Relaxed structures from a DFT study of the Σ9 (221)[1-10] symmetric tilt grain boundary in diamond-cubic Ge

They can include metastable forms and reference structures, such as a clean host or a free molecule. Learned potentials proposed many of the starting structures, and made any amorphous part.

One form of the boundary (Ge68), relaxed in r2SCAN:
68
Lattice="4.014 0 0 0 12.042 0 0 0 32.3377" pbc="T T T"
Ge 3.011 11.715 0.276
Ge 3.011 4.32 0.682
Ge 1.004 3.014 1.271
Ge 1.004 7.702 1.612
Ge 3.011 6.369 2.016
Ge 3.011 11.032 2.649
Ge 1.004 9.675 3.086
Ge 1.004 2.333 3.674
Ge 3.011 0.984 4.112
Ge 3.011 5.68 4.328
Ge 1.004 4.43 4.966
Ge 1.004 8.898 5.424
Ge 3.011 7.586 5.849
Ge 3.011 0.165 6.432
Ge 1.004 10.838 6.868
Ge 1.004 4.817 7.427
Ge 3.011 6.186 7.863
Ge 3.011 1.565 8.446
Ge 1.004 2.877 8.87
Ge 1.004 10.451 9.328
Ge 3.011 11.701 9.967
Ge 3.011 7.005 10.183
Ge 1.004 8.354 10.62
Ge 1.004 3.654 11.209
Ge 3.011 5.011 11.645
Ge 3.011 0.348 12.278
Ge 1.004 1.681 12.683
Ge 1.004 9.035 13.024
Ge 3.011 10.341 13.613
Ge 3.011 5.694 14.018
Ge 1.004 7.045 14.473
Ge 1.004 2.343 15.023
Ge 3.011 3.678 15.44
Ge 3.011 11.018 15.991
Ge 1.004 0.327 16.445
Ge 1.004 7.722 16.851
Ge 3.011 9.028 17.439
Ge 3.011 4.34 17.781
Ge 1.004 5.673 18.185
Ge 1.004 1.01 18.818
Ge 3.011 2.367 19.255
Ge 3.011 9.709 19.843
Ge 1.004 11.058 20.281
Ge 1.004 6.362 20.497
Ge 3.011 7.612 21.135
Ge 3.011 3.144 21.593
Ge 1.004 4.456 22.018
Ge 1.004 11.877 22.601
Ge 3.011 1.204 23.036
Ge 3.011 7.225 23.596
Ge 1.004 5.856 24.032
Ge 1.004 10.477 24.615
Ge 3.011 9.165 25.039
Ge 3.011 1.591 25.497
Ge 1.004 0.341 26.136
Ge 1.004 5.037 26.351
Ge 3.011 3.688 26.789
Ge 3.011 8.388 27.377
Ge 1.004 7.031 27.814
Ge 1.004 11.694 28.447
Ge 3.011 10.361 28.851
Ge 3.011 3.007 29.193
Ge 1.004 1.701 29.782
Ge 1.004 6.348 30.187
Ge 3.011 4.997 30.641
Ge 3.011 9.699 31.192
Ge 1.004 8.364 31.609
Ge 1.004 1.024 32.16

The boundary's supercell (Ge204), relaxed in r2SCAN:
204
Lattice="12.042 0 0 0 12.042 0 0 0 32.3377" pbc="T T T"
Ge 3.01 11.717 0.272
Ge 7.025 11.716 0.272
Ge 11.038 11.716 0.272
Ge 3.01 4.321 0.679
Ge 7.024 4.321 0.68
Ge 11.038 4.321 0.68
Ge 1.003 3.016 1.269
Ge 5.017 3.016 1.268
Ge 9.031 3.017 1.268
Ge 1.003 7.704 1.61
Ge 5.017 7.704 1.61
Ge 9.031 7.704 1.61
Ge 3.01 6.371 2.013
Ge 7.024 6.372 2.013
Ge 11.038 6.372 2.013
Ge 3.01 11.035 2.646
Ge 7.025 11.034 2.646
Ge 11.039 11.035 2.646
Ge 1.003 9.68 3.084
Ge 5.017 9.68 3.083
Ge 9.032 9.68 3.084
Ge 1.004 2.337 3.674
Ge 5.017 2.337 3.673
Ge 9.031 2.337 3.673
Ge 3.01 0.988 4.11
Ge 7.024 0.988 4.109
Ge 11.038 0.989 4.109
Ge 3.011 5.685 4.326
Ge 7.026 5.686 4.326
Ge 11.039 5.686 4.326
Ge 1.004 4.437 4.965
Ge 5.019 4.437 4.965
Ge 9.032 4.436 4.965
Ge 1.004 8.904 5.423
Ge 5.018 8.904 5.422
Ge 9.032 8.904 5.423
Ge 3.011 7.595 5.845
Ge 7.025 7.594 5.845
Ge 11.039 7.594 5.845
Ge 3.01 0.171 6.431
Ge 7.023 0.172 6.431
Ge 11.038 0.171 6.431
Ge 1.003 10.847 6.867
Ge 5.017 10.847 6.867
Ge 9.03 10.848 6.866
Ge 1.001 4.827 7.423
Ge 5.015 4.826 7.422
Ge 9.029 4.827 7.422
Ge 3.009 6.193 7.858
Ge 7.022 6.193 7.859
Ge 11.036 6.193 7.858
Ge 3.013 1.574 8.443
Ge 7.027 1.574 8.444
Ge 11.04 1.574 8.444
Ge 1.006 2.883 8.867
Ge 5.019 2.884 8.867
Ge 9.034 2.884 8.867
Ge 1.001 10.459 9.324
Ge 5.015 10.459 9.325
Ge 9.03 10.459 9.325
Ge 3.008 11.708 9.964
Ge 7.022 11.707 9.963
Ge 11.037 11.708 9.964
Ge 3.012 7.01 10.179
Ge 7.026 7.011 10.18
Ge 11.04 7.01 10.179
Ge 1.005 8.359 10.616
Ge 5.019 8.359 10.616
Ge 9.033 8.359 10.616
Ge 1.003 3.66 11.205
Ge 5.016 3.66 11.206
Ge 9.03 3.66 11.206
Ge 3.009 5.015 11.644
Ge 7.024 5.015 11.643
Ge 11.038 5.015 11.643
Ge 3.011 0.352 12.276
Ge 7.024 0.352 12.276
Ge 11.039 0.352 12.276
Ge 1.004 1.684 12.68
Ge 5.018 1.685 12.679
Ge 9.031 1.684 12.679
Ge 1.004 9.039 13.02
Ge 5.017 9.039 13.021
Ge 9.031 9.039 13.021
Ge 3.011 10.343 13.609
Ge 7.024 10.343 13.61
Ge 11.039 10.343 13.609
Ge 3.01 5.697 14.018
Ge 7.025 5.696 14.017
Ge 11.039 5.697 14.017
Ge 1.004 7.048 14.47
Ge 5.018 7.046 14.47
Ge 9.032 7.046 14.469
Ge 1.003 2.345 15.021
Ge 5.018 2.345 15.02
Ge 9.031 2.344 15.021
Ge 3.011 3.677 15.438
Ge 7.024 3.678 15.438
Ge 11.039 3.678 15.438
Ge 3.011 11.018 15.989
Ge 7.024 11.018 15.989
Ge 11.039 11.018 15.988
Ge 1.004 0.326 16.441
Ge 5.017 0.326 16.441
Ge 9.032 0.325 16.441
Ge 1.004 7.721 16.849
Ge 5.018 7.721 16.849
Ge 9.032 7.721 16.848
Ge 3.011 9.025 17.437
Ge 7.025 9.026 17.437
Ge 11.039 9.026 17.438
Ge 3.011 4.338 17.779
Ge 7.025 4.338 17.779
Ge 11.039 4.338 17.779
Ge 1.004 5.67 18.182
Ge 5.018 5.67 18.182
Ge 9.032 5.671 18.182
Ge 1.003 1.007 18.815
Ge 5.017 1.008 18.815
Ge 9.032 1.007 18.814
Ge 3.01 2.362 19.253
Ge 7.025 2.362 19.252
Ge 11.039 2.362 19.252
Ge 3.011 9.705 19.842
Ge 7.025 9.705 19.842
Ge 11.038 9.705 19.843
Ge 1.004 11.053 20.278
Ge 5.018 11.054 20.278
Ge 9.032 11.054 20.279
Ge 1.003 6.356 20.494
Ge 5.017 6.356 20.495
Ge 9.031 6.357 20.495
Ge 3.01 7.606 21.134
Ge 7.023 7.605 21.133
Ge 11.038 7.605 21.134
Ge 3.01 3.138 21.592
Ge 7.024 3.138 21.591
Ge 11.038 3.138 21.591
Ge 1.003 4.448 22.014
Ge 5.017 4.448 22.014
Ge 9.031 4.447 22.014
Ge 1.004 11.871 22.6
Ge 5.019 11.87 22.6
Ge 9.032 11.871 22.6
Ge 3.012 1.194 23.035
Ge 7.025 1.195 23.035
Ge 11.039 1.195 23.035
Ge 3.013 7.215 23.591
Ge 7.027 7.216 23.591
Ge 11.041 7.215 23.592
Ge 1.006 5.849 24.027
Ge 5.02 5.849 24.027
Ge 9.033 5.849 24.027
Ge 1.002 10.468 24.612
Ge 5.015 10.468 24.613
Ge 9.029 10.468 24.612
Ge 3.008 9.158 25.036
Ge 7.023 9.159 25.036
Ge 11.036 9.159 25.035
Ge 3.012 1.583 25.493
Ge 7.027 1.583 25.493
Ge 11.041 1.583 25.493
Ge 1.005 0.334 26.133
Ge 5.02 0.335 26.132
Ge 9.034 0.334 26.132
Ge 1.002 5.032 26.348
Ge 5.016 5.031 26.348
Ge 9.03 5.032 26.348
Ge 3.009 3.683 26.785
Ge 7.023 3.683 26.785
Ge 11.037 3.683 26.784
Ge 3.012 8.382 27.375
Ge 7.026 8.382 27.375
Ge 11.039 8.382 27.374
Ge 1.004 7.027 27.812
Ge 5.018 7.027 27.812
Ge 9.033 7.027 27.813
Ge 1.003 11.69 28.445
Ge 5.018 11.69 28.445
Ge 9.031 11.69 28.445
Ge 3.011 10.358 28.848
Ge 7.024 10.357 28.848
Ge 11.038 10.358 28.849
Ge 3.011 3.003 29.19
Ge 7.025 3.003 29.19
Ge 11.038 3.003 29.189
Ge 1.003 1.699 29.778
Ge 5.018 1.699 29.778
Ge 9.031 1.699 29.778
Ge 1.003 6.345 30.186
Ge 5.017 6.346 30.185
Ge 9.032 6.345 30.187
Ge 3.01 4.996 30.638
Ge 7.024 4.996 30.639
Ge 11.038 4.995 30.639
Ge 3.011 9.698 31.189
Ge 7.024 9.697 31.189
Ge 11.039 9.697 31.19
Ge 1.003 8.364 31.607
Ge 5.018 8.364 31.607
Ge 9.031 8.365 31.607
Ge 1.003 1.024 32.157
Ge 5.018 1.024 32.158
Ge 9.031 1.024 32.157
